Relaxed structures: P63/mmc Hf(10-11) on Cmcm Pd3S(110)

8 cells of Hf(10-11) on 5 of Pd3S(110), with [1-210] along [001]; the film is strained by −0.6% and −1.0% in the plane and +0.7% along its normal. The learned potential PET-MAD placed the film on the substrate, for up to three pairs of terminations. DFT then relaxed up to 6 Å on each side of the interface, with the rest of the substrate held and the rest of the film rigid, and the same atoms of each slab alone.

The strained slab of P63/mmc Hf(10-11) alone (Hf80), relaxed in r2SCAN+rVV10:
80
Lattice="0 6.2993 0 -22.773 0 0 0 0 23.04" pbc="T T F"
Hf -20.453 0.519 6.54
Hf -9.066 0.519 6.54
Hf -14.76 2.094 6.54
Hf -3.373 2.094 6.54
Hf -20.453 3.668 6.54
Hf -9.066 3.668 6.54
Hf -14.76 5.243 6.54
Hf -3.373 5.243 6.54
Hf -12.181 0.518 6.927
Hf -0.794 0.518 6.927
Hf -17.874 2.093 6.927
Hf -6.487 2.093 6.927
Hf -12.181 3.668 6.927
Hf -0.794 3.668 6.927
Hf -17.874 5.242 6.927
Hf -6.487 5.242 6.927
Hf -16.025 0.519 8.872
Hf -4.638 0.52 8.872
Hf -21.718 2.094 8.873
Hf -10.332 2.094 8.872
Hf -16.025 3.669 8.872
Hf -4.638 3.669 8.872
Hf -21.718 5.244 8.873
Hf -10.332 5.244 8.873
Hf -19.101 0.518 9.272
Hf -7.714 0.517 9.272
Hf -13.408 2.093 9.272
Hf -2.021 2.093 9.272
Hf -19.101 3.667 9.272
Hf -7.714 3.667 9.272
Hf -13.408 5.242 9.272
Hf -2.021 5.242 9.272
Hf -11.683 0.52 11.325
Hf -0.296 0.52 11.325
Hf -17.376 2.095 11.325
Hf -5.989 2.095 11.325
Hf -11.683 3.67 11.325
Hf -0.296 3.67 11.325
Hf -17.376 5.244 11.325
Hf -5.989 5.244 11.325
Hf -14.737 0.514 11.71
Hf -3.35 0.514 11.71
Hf -20.43 2.088 11.71
Hf -9.044 2.088 11.71
Hf -14.737 3.663 11.71
Hf -3.35 3.663 11.71
Hf -20.43 5.238 11.71
Hf -9.044 5.238 11.71
Hf -18.664 0.514 13.756
Hf -7.277 0.514 13.756
Hf -12.971 2.089 13.756
Hf -1.584 2.089 13.756
Hf -18.664 3.664 13.756
Hf -7.277 3.664 13.756
Hf -12.971 5.239 13.756
Hf -1.584 5.239 13.756
Hf -21.724 0.516 14.219
Hf -10.337 0.516 14.219
Hf -16.031 2.091 14.219
Hf -4.644 2.091 14.219
Hf -21.724 3.666 14.219
Hf -10.337 3.666 14.219
Hf -16.031 5.241 14.219
Hf -4.644 5.241 14.219
Hf -14.174 0.51 16.131
Hf -2.788 0.51 16.131
Hf -19.868 2.085 16.131
Hf -8.481 2.085 16.131
Hf -14.174 3.66 16.131
Hf -2.788 3.66 16.131
Hf -19.868 5.234 16.131
Hf -8.481 5.234 16.131
Hf -17.298 0.518 16.486
Hf -5.911 0.518 16.486
Hf -11.605 2.093 16.486
Hf -0.218 2.093 16.486
Hf -17.298 3.668 16.486
Hf -5.911 3.668 16.486
Hf -11.605 5.243 16.486
Hf -0.218 5.243 16.486

The interface (Hf80Pd90S30), relaxed in r2SCAN+rVV10:
200
Lattice="0 6.2993 0 -22.773 0 0 0 0 38.4" pbc="T T F"
Pd -20.061 4.106 7.529
Pd -15.507 4.106 7.529
Pd -10.952 4.106 7.529
Pd -6.397 4.106 7.529
Pd -1.843 4.106 7.529
Pd -22.517 1.739 7.74
Pd -17.963 1.739 7.74
Pd -13.408 1.739 7.74
Pd -8.854 1.739 7.74
Pd -4.299 1.739 7.74
S -20.257 1.783 7.843
S -15.702 1.783 7.843
S -11.148 1.783 7.843
S -6.593 1.783 7.843
S -2.038 1.783 7.843
Pd -22.27 4.521 9.028
Pd -17.715 4.521 9.028
Pd -13.161 4.521 9.028
Pd -8.606 4.521 9.028
Pd -4.052 4.521 9.028
Pd -19.948 6.282 9.381
Pd -15.394 6.282 9.381
Pd -10.839 6.282 9.381
Pd -6.284 6.282 9.381
Pd -1.73 6.282 9.381
Pd -19.968 2.934 9.887
Pd -15.414 2.934 9.887
Pd -10.859 2.934 9.887
Pd -6.304 2.934 9.887
Pd -1.75 2.934 9.887
Pd -22.229 1.288 10.374
Pd -17.674 1.288 10.374
Pd -13.12 1.288 10.374
Pd -8.565 1.288 10.374
Pd -4.01 1.288 10.374
S -19.061 4.754 10.926
S -14.507 4.754 10.926
S -9.952 4.754 10.926
S -5.397 4.754 10.926
S -0.843 4.754 10.926
Pd -21.332 4.874 11.591
Pd -16.777 4.874 11.591
Pd -12.223 4.874 11.591
Pd -7.668 4.874 11.591
Pd -3.114 4.874 11.591
Pd -20.005 1.366 12.017
Pd -15.45 1.366 12.017
Pd -10.895 1.366 12.017
Pd -6.341 1.366 12.017
Pd -1.786 1.366 12.017
S -22.352 1.575 12.616
S -17.797 1.575 12.616
S -13.243 1.575 12.616
S -8.688 1.575 12.616
S -4.133 1.575 12.616
Pd -19.062 4.724 13.315
Pd -14.507 4.724 13.315
Pd -9.953 4.724 13.315
Pd -5.398 4.724 13.315
Pd -0.843 4.724 13.315
Pd -21.37 0 13.966
Pd -16.816 0 13.966
Pd -12.261 0 13.966
Pd -7.706 0 13.966
Pd -3.152 0 13.966
Pd -21.37 3.15 13.966
Pd -16.816 3.15 13.966
Pd -12.261 3.15 13.966
Pd -7.706 3.15 13.966
Pd -3.152 3.15 13.966
Pd -19.126 1.562 14.615
Pd -14.551 1.571 14.599
Pd -9.985 1.56 14.632
Pd -5.455 1.588 14.659
Pd -0.932 1.555 14.667
S -20.375 4.708 15.243
S -15.833 4.727 15.323
S -2.154 4.691 15.304
S -6.751 4.768 15.316
S -11.327 4.662 15.364
Pd -18.1 4.65 15.882
Pd -13.632 4.998 15.906
Pd -22.685 4.633 16.017
Pd -4.468 4.68 15.995
Pd -9.114 5.037 16.055
Pd -16.819 1.522 16.268
Pd -21.472 1.456 16.383
Pd -12.24 1.538 16.358
Pd -7.765 1.784 16.589
Pd -3.216 1.82 16.57
S -5.509 2.337 16.841
S -9.921 0.986 16.869
S -19.239 1.461 16.888
S -14.523 1.591 16.88
S -1.003 1.245 16.968
Pd -20.403 4.687 17.541
Pd -6.723 5.678 17.53
Pd -15.28 3.626 17.65
Pd -2.086 4.826 17.747
Pd -12.18 3.873 17.805
Pd -18.294 3.107 18.117
Pd -18.119 6.147 18.065
Pd -13.423 0.086 18.333
Pd -0.047 2.806 18.397
Pd -8.63 3.758 18.381
Pd -4.961 3.853 18.63
Pd -22.584 6.279 18.633
Pd -4.892 1.037 18.668
Pd -10.61 5.741 18.849
Pd -10.675 2.074 18.935
Pd -16.353 1.506 19.142
S -16.808 4.591 19.189
Pd -8.039 0.983 19.326
Pd -2.632 2.526 19.356
Pd -19.953 1.213 19.493
S -21.471 4.325 19.488
S -3.453 5.541 19.463
Pd -13.845 2.503 19.647
Hf -6.123 5.656 20.442
S -7.888 4.078 20.483
Hf -1.083 4.504 20.498
S -13.855 5.656 20.492
Hf -11.974 4.064 20.555
Hf -6.217 2.363 20.75
Hf -12.054 0.965 20.838
Hf -0.785 1.285 20.825
Hf -18.065 2.733 20.803
Hf -17.993 5.952 20.906
Hf -9.444 5.79 21.223
Hf -9.488 2.484 21.319
Hf -15.395 4.007 21.339
Hf -21.027 5.901 21.346
Hf -3.67 0.889 21.364
Hf -21.081 2.696 21.378
Hf -3.839 3.963 21.434
Hf -15.368 1.018 21.483
Hf -13.402 2.557 23.243
Hf -7.648 4.089 23.225
Hf -19.216 4.245 23.219
Hf -13.426 5.684 23.25
Hf -7.651 0.944 23.255
Hf -19.164 1.074 23.315
Hf -1.981 2.602 23.336
Hf -2.007 5.76 23.296
Hf -10.801 4.159 23.558
Hf -5.101 5.677 23.62
Hf -22.165 1.039 23.728
Hf -10.783 0.979 23.673
Hf -5.063 2.486 23.718
Hf -16.57 2.57 23.716
Hf -22.221 4.204 23.68
Hf -16.554 5.679 23.704
Hf -14.736 0.995 25.707
Hf -3.35 0.995 25.707
Hf -20.43 2.57 25.707
Hf -9.043 2.57 25.707
Hf -14.736 4.145 25.707
Hf -3.35 4.145 25.707
Hf -20.43 5.72 25.707
Hf -9.043 5.72 25.707
Hf -17.791 0.989 26.092
Hf -6.404 0.989 26.092
Hf -12.097 2.564 26.092
Hf -0.711 2.564 26.092
Hf -17.791 4.139 26.092
Hf -6.404 4.139 26.092
Hf -12.097 5.714 26.092
Hf -0.711 5.714 26.092
Hf -21.718 0.99 28.138
Hf -10.331 0.99 28.138
Hf -16.024 2.565 28.138
Hf -4.638 2.565 28.138
Hf -21.718 4.139 28.138
Hf -10.331 4.139 28.138
Hf -16.024 5.714 28.138
Hf -4.638 5.714 28.138
Hf -13.391 0.992 28.601
Hf -2.005 0.992 28.601
Hf -19.084 2.567 28.601
Hf -7.698 2.567 28.601
Hf -13.391 4.141 28.601
Hf -2.005 4.141 28.601
Hf -19.084 5.716 28.601
Hf -7.698 5.716 28.601
Hf -17.228 0.986 30.513
Hf -5.842 0.986 30.513
Hf -11.535 2.56 30.513
Hf -0.148 2.56 30.513
Hf -17.228 4.135 30.513
Hf -5.842 4.135 30.513
Hf -11.535 5.71 30.513
Hf -0.148 5.71 30.513
Hf -20.352 0.994 30.868
Hf -8.965 0.994 30.868
Hf -14.658 2.569 30.868
Hf -3.272 2.569 30.868
Hf -20.352 4.143 30.868
Hf -8.965 4.143 30.868
Hf -14.658 5.718 30.868
Hf -3.272 5.718 30.868

The interface (Hf80Pd90S30), relaxed in r2SCAN+rVV10:
200
Lattice="0 6.2993 0 -22.773 0 0 0 0 38.4" pbc="T T F"
Pd -18.605 1.571 7.392
Pd -14.05 1.571 7.392
Pd -9.495 1.571 7.392
Pd -4.941 1.571 7.392
Pd -0.386 1.571 7.392
S -20.916 1.577 7.771
S -16.362 1.577 7.771
S -11.807 1.577 7.771
S -7.252 1.577 7.771
S -2.698 1.577 7.771
Pd -22.247 4.722 8.638
Pd -17.692 4.722 8.638
Pd -13.137 4.722 8.638
Pd -8.583 4.722 8.638
Pd -4.028 4.722 8.638
Pd -19.984 3.18 9.219
Pd -15.43 3.18 9.219
Pd -10.875 3.18 9.219
Pd -6.321 3.18 9.219
Pd -1.766 3.18 9.219
Pd -19.985 6.268 9.213
Pd -15.431 6.268 9.213
Pd -10.876 6.268 9.213
Pd -6.322 6.268 9.213
Pd -1.767 6.268 9.213
Pd -22.234 1.577 9.91
Pd -17.679 1.577 9.91
Pd -13.124 1.577 9.91
Pd -8.57 1.577 9.91
Pd -4.015 1.577 9.91
S -18.998 4.728 10.543
S -14.443 4.728 10.543
S -9.889 4.728 10.543
S -5.334 4.728 10.543
S -0.779 4.728 10.543
Pd -21.308 4.727 11.236
Pd -16.753 4.727 11.236
Pd -12.198 4.727 11.236
Pd -7.644 4.727 11.236
Pd -3.089 4.727 11.236
Pd -20.007 1.575 11.567
Pd -15.453 1.575 11.567
Pd -10.898 1.575 11.567
Pd -6.343 1.575 11.567
Pd -1.789 1.575 11.567
S -22.341 1.576 12.182
S -17.787 1.576 12.182
S -13.232 1.576 12.182
S -8.677 1.576 12.182
S -4.123 1.576 12.182
Pd -19.062 4.724 12.887
Pd -14.507 4.724 12.887
Pd -9.953 4.724 12.887
Pd -5.398 4.724 12.887
Pd -0.843 4.724 12.887
Pd -21.37 0 13.538
Pd -16.816 0 13.538
Pd -12.261 0 13.538
Pd -7.706 0 13.538
Pd -3.152 0 13.538
Pd -21.37 3.15 13.538
Pd -16.816 3.15 13.538
Pd -12.261 3.15 13.538
Pd -7.706 3.15 13.538
Pd -3.152 3.15 13.538
Pd -19.124 1.575 14.189
Pd -14.569 1.575 14.189
Pd -10.015 1.575 14.189
Pd -5.46 1.575 14.189
Pd -0.906 1.575 14.189
S -15.885 4.732 14.925
S -11.281 4.722 14.866
S -2.227 4.699 14.914
S -20.451 4.756 14.941
S -6.774 4.787 14.879
Pd -18.169 4.787 15.528
Pd -13.659 4.85 15.453
Pd -0.219 3.88 15.636
Pd -9.074 4.623 15.585
Pd -4.515 4.726 15.576
Pd -12.224 1.399 15.879
Pd -7.655 1.496 15.871
Pd -16.891 1.828 16.012
Pd -21.488 1.347 16.133
S -5.156 2.331 16.29
Pd -2.746 2.471 16.263
S -0.985 0.882 16.424
S -14.526 1.535 16.485
S -9.923 1.817 16.528
S -19.24 1.88 16.47
Pd -6.859 3.781 17.001
Pd -11.572 5.288 17.072
Pd -15.655 5.862 17.128
Pd -20.91 4.704 17.259
Pd -4.331 0.576 17.398
Pd -13.246 3.205 17.506
Pd -18.671 0.105 17.723
Pd -9.019 0.018 17.754
Pd -1.148 5.24 17.833
Pd -18.354 3.458 17.899
Pd -0.462 2.429 18.017
S -3.607 4.964 18.429
Pd -9.135 3.197 18.481
Pd -11.307 1.533 18.65
Pd -7.042 1.51 18.764
Pd -4.779 2.837 18.947
Pd -5.957 5.357 18.923
Pd -16.722 1.504 19.001
S -17.051 5.117 18.999
Pd -21.867 0.409 19.066
S -13.305 5.097 19.053
Pd -13.987 1.099 19.163
Pd -15.228 3.594 19.168
S -21.933 3.829 19.309
Pd -10.758 5.173 19.512
Pd -2.442 0.687 19.61
S -8.258 5.197 19.686
Pd -19.629 1.902 19.844
Pd -2.294 3.46 19.794
Pd -19.764 5.098 19.86
Hf -12.417 3.193 20.463
Hf -9.385 1.126 20.557
Hf -6.762 3.366 20.722
Hf -17.736 3.512 20.847
Hf -0.666 5.246 20.789
Hf -0.538 2.009 20.896
Hf -17.835 0.343 21
Hf -4.029 5.118 21.041
Hf -12.251 0.17 21.183
Hf -6.579 0.361 21.164
Hf -15.05 5.222 21.29
Hf -15.141 1.998 21.417
Hf -3.967 1.987 21.376
Hf -9.591 3.869 21.553
Hf -20.926 0.442 21.685
Hf -20.887 3.546 21.703
Hf -2.125 0.43 23.244
Hf -2.151 3.626 23.176
Hf -13.407 3.702 23.343
Hf -19.073 2.002 23.424
Hf -7.858 2.01 23.352
Hf -19.14 5.159 23.436
Hf -7.843 5.255 23.517
Hf -13.597 0.503 23.567
Hf -10.871 1.99 23.588
Hf -16.461 3.647 23.726
Hf -5.199 3.662 23.672
Hf -16.545 0.449 23.805
Hf -5.178 0.44 23.806
Hf -22.345 5.17 23.784
Hf -10.869 5.312 23.778
Hf -22.289 2.024 23.858
Hf -20.516 0.477 25.814
Hf -9.13 0.477 25.814
Hf -14.823 2.052 25.814
Hf -3.437 2.052 25.814
Hf -20.516 3.627 25.814
Hf -9.13 3.627 25.814
Hf -14.823 5.202 25.814
Hf -3.437 5.202 25.814
Hf -12.184 0.471 26.199
Hf -0.797 0.471 26.199
Hf -17.877 2.046 26.199
Hf -6.491 2.046 26.199
Hf -12.184 3.62 26.199
Hf -0.797 3.62 26.199
Hf -17.877 5.195 26.199
Hf -6.491 5.195 26.199
Hf -16.111 0.471 28.245
Hf -4.725 0.471 28.245
Hf -21.804 2.046 28.245
Hf -10.418 2.046 28.245
Hf -16.111 3.621 28.245
Hf -4.725 3.621 28.245
Hf -21.804 5.196 28.245
Hf -10.418 5.196 28.245
Hf -19.171 0.473 28.709
Hf -7.785 0.473 28.709
Hf -13.478 2.048 28.709
Hf -2.091 2.048 28.709
Hf -19.171 3.623 28.709
Hf -7.785 3.623 28.709
Hf -13.478 5.198 28.709
Hf -2.091 5.198 28.709
Hf -11.622 0.467 30.621
Hf -0.235 0.467 30.621
Hf -17.315 2.042 30.621
Hf -5.928 2.042 30.621
Hf -11.622 3.617 30.621
Hf -0.235 3.617 30.621
Hf -17.315 5.192 30.621
Hf -5.928 5.192 30.621
Hf -14.745 0.475 30.976
Hf -3.358 0.475 30.976
Hf -20.438 2.05 30.976
Hf -9.052 2.05 30.976
Hf -14.745 3.625 30.976
Hf -3.358 3.625 30.976
Hf -20.438 5.2 30.976
Hf -9.052 5.2 30.976
